Relaxed structures from a DFT study of H2S adsorbed on a free monolayer of MoS2

They can include metastable forms and reference structures, such as a clean host or a free molecule. Learned potentials proposed many of the starting structures, and made any amorphous part.

A slab (H2Mo16S33), relaxed in r2SCAN+rVV10 with the first atom held:
51
Lattice="12.6927 0 0 -6.3464 10.9922 0 0 0 20" pbc="T T F"
S 1.587 0.916 5
S 4.759 0.914 5.004
S 7.931 0.916 5
S 11.106 0.915 5
S 0.001 3.663 5
S 3.173 3.663 5.003
S 6.345 3.663 5.003
S 9.517 3.663 5
S -1.588 6.412 5.002
S 1.585 6.411 5.004
S 4.759 6.41 5.003
S 7.934 6.412 5.004
S -3.173 9.158 5.001
S -0.002 9.158 5.002
S 3.173 9.158 5
S 6.345 9.157 5
Mo -0.001 1.831 6.555
Mo 3.172 1.831 6.558
Mo 6.346 1.831 6.558
Mo 9.519 1.831 6.555
Mo -1.587 4.578 6.553
Mo 1.586 4.579 6.558
Mo 4.759 4.579 6.559
Mo 7.933 4.579 6.558
Mo -3.173 7.327 6.561
Mo -0.002 7.326 6.559
Mo 3.172 7.327 6.558
Mo 6.346 7.327 6.558
Mo -4.761 10.075 6.553
Mo -1.589 10.074 6.559
Mo 1.587 10.076 6.553
Mo 4.759 10.075 6.555
S 1.585 0.914 8.111
S 4.759 0.914 8.114
S 7.934 0.914 8.111
S 11.105 0.915 8.11
S -0.002 3.662 8.111
S 3.172 3.663 8.114
S 6.346 3.663 8.114
S 9.52 3.663 8.111
S -1.588 6.406 8.112
S 1.585 6.411 8.115
S 4.759 6.412 8.114
S 7.933 6.411 8.115
S -3.178 9.161 8.112
S 0.003 9.161 8.11
S 3.173 9.161 8.111
S 6.346 9.16 8.111
H -0.358 7.856 11.066
H -1.339 9.515 11.065
S -1.588 8.248 11.431

A slab (H2Mo16S33), relaxed in r2SCAN+rVV10 with the first atom held:
51
Lattice="12.6927 0 0 -6.3464 10.9922 0 0 0 20" pbc="T T F"
S 1.587 0.916 5
S 4.76 0.918 4.995
S 7.932 0.918 4.998
S 11.106 0.917 4.999
S -0.003 3.663 4.995
S 3.174 3.664 4.995
S 6.346 3.664 4.998
S 9.518 3.664 4.998
S -1.588 6.413 4.996
S 1.587 6.415 4.994
S 4.761 6.413 4.998
S 7.932 6.413 4.998
S -3.176 9.161 4.997
S 0.001 9.161 4.995
S 3.174 9.162 4.998
S 6.347 9.161 5
Mo 1.585 4.582 6.547
Mo -1.587 10.076 6.548
Mo 0 1.833 6.554
Mo 3.175 1.832 6.553
Mo 6.345 1.832 6.554
Mo 9.519 1.833 6.554
Mo -1.588 4.581 6.552
Mo 4.76 4.581 6.553
Mo 7.932 4.581 6.553
Mo -3.174 7.329 6.552
Mo -0.001 7.329 6.55
Mo 3.173 7.329 6.552
Mo 6.346 7.329 6.555
Mo -4.759 10.077 6.555
Mo 1.586 10.077 6.552
Mo 4.76 10.077 6.555
S 1.589 0.918 8.111
S 4.76 0.912 8.106
S 7.932 0.916 8.11
S 11.106 0.917 8.11
S 0.001 3.667 8.107
S 3.169 3.669 8.102
S 6.346 3.665 8.11
S 9.519 3.665 8.109
S -1.586 6.413 8.106
S 1.585 6.412 8.105
S 4.758 6.413 8.109
S 7.933 6.412 8.109
S -3.171 9.161 8.108
S -0.001 9.161 8.106
S 3.172 9.161 8.108
S 6.346 9.161 8.11
H 2.993 2.157 10.856
H 4.019 3.764 11.147
S 4.116 2.478 11.519

A slab (H2Mo16S33), relaxed in r2SCAN+rVV10 with the first atom held:
51
Lattice="12.6927 0 0 -6.3464 10.9922 0 0 0 20" pbc="T T F"
S 1.587 0.916 5
S 4.76 0.916 5
S 7.934 0.916 4.999
S 11.106 0.916 4.999
S 0 3.665 4.999
S 3.173 3.665 5
S 6.346 3.665 4.998
S 9.52 3.664 4.999
S -1.585 6.412 4.998
S 1.587 6.413 5
S 4.76 6.413 5
S 7.932 6.412 4.998
S -3.173 9.161 4.997
S 0 9.16 5
S 3.173 9.16 5
S 6.347 9.16 5
Mo -0.001 1.833 6.553
Mo 3.173 1.834 6.555
Mo 6.348 1.833 6.553
Mo 9.52 1.833 6.554
Mo -1.586 4.581 6.554
Mo 1.587 4.58 6.555
Mo 4.76 4.58 6.555
Mo 7.933 4.581 6.554
Mo -3.173 7.329 6.552
Mo 0 7.328 6.555
Mo 3.173 7.328 6.556
Mo 6.347 7.328 6.555
Mo -4.758 10.075 6.555
Mo -1.588 10.075 6.555
Mo 1.586 10.077 6.555
Mo 4.76 10.077 6.555
S 1.585 0.917 8.107
S 4.762 0.917 8.107
S 7.933 0.917 8.11
S 11.106 0.917 8.11
S -0.001 3.665 8.11
S 3.173 3.665 8.111
S 6.347 3.665 8.11
S 9.52 3.665 8.109
S -1.588 6.413 8.11
S 1.586 6.412 8.111
S 4.76 6.412 8.111
S 7.934 6.413 8.11
S -3.173 9.157 8.109
S -0.001 9.16 8.111
S 3.173 9.161 8.111
S 6.347 9.16 8.111
H 2.317 0.422 10.836
H 4.234 0.278 10.904
S -3.139 10.794 11.627

A slab (H2Mo16S33), relaxed in r2SCAN+rVV10 with the first atom held:
51
Lattice="12.6927 0 0 -6.3464 10.9922 0 0 0 20" pbc="T T F"
S 1.587 0.916 5
S 4.761 0.915 5.002
S 7.933 0.916 5.003
S 11.106 0.916 5.002
S 0 3.664 5.002
S 3.173 3.664 5.001
S 6.347 3.663 5.002
S 9.52 3.663 5.003
S -1.586 6.412 5.002
S 1.586 6.412 5.002
S 4.759 6.411 5
S 7.934 6.411 5.001
S -3.173 9.161 5.004
S 0 9.16 5.003
S 3.172 9.16 5.001
S 6.347 9.161 5.001
Mo 0.001 1.832 6.556
Mo 3.173 1.832 6.556
Mo 6.347 1.832 6.558
Mo 9.52 1.832 6.558
Mo -1.586 4.58 6.558
Mo 1.587 4.58 6.557
Mo 4.76 4.58 6.557
Mo 7.933 4.579 6.558
Mo -3.173 7.327 6.557
Mo 0 7.328 6.558
Mo 3.173 7.328 6.557
Mo 6.347 7.326 6.555
Mo -4.76 10.079 6.558
Mo -1.585 10.077 6.558
Mo 1.587 10.076 6.558
Mo 4.759 10.076 6.556
S 1.587 0.919 8.112
S 4.759 0.917 8.113
S 7.933 0.916 8.113
S 11.107 0.915 8.113
S 0.001 3.663 8.113
S 3.173 3.663 8.112
S 6.346 3.664 8.113
S 9.52 3.664 8.113
S -1.586 6.411 8.113
S 1.587 6.412 8.112
S 4.76 6.412 8.111
S 7.932 6.412 8.113
S -3.173 9.16 8.111
S 0.001 9.16 8.113
S 3.174 9.16 8.112
S 6.344 9.158 8.108
H -4.281 9.564 10.764
H 6.518 9.819 10.997
S -5.065 10.229 11.63
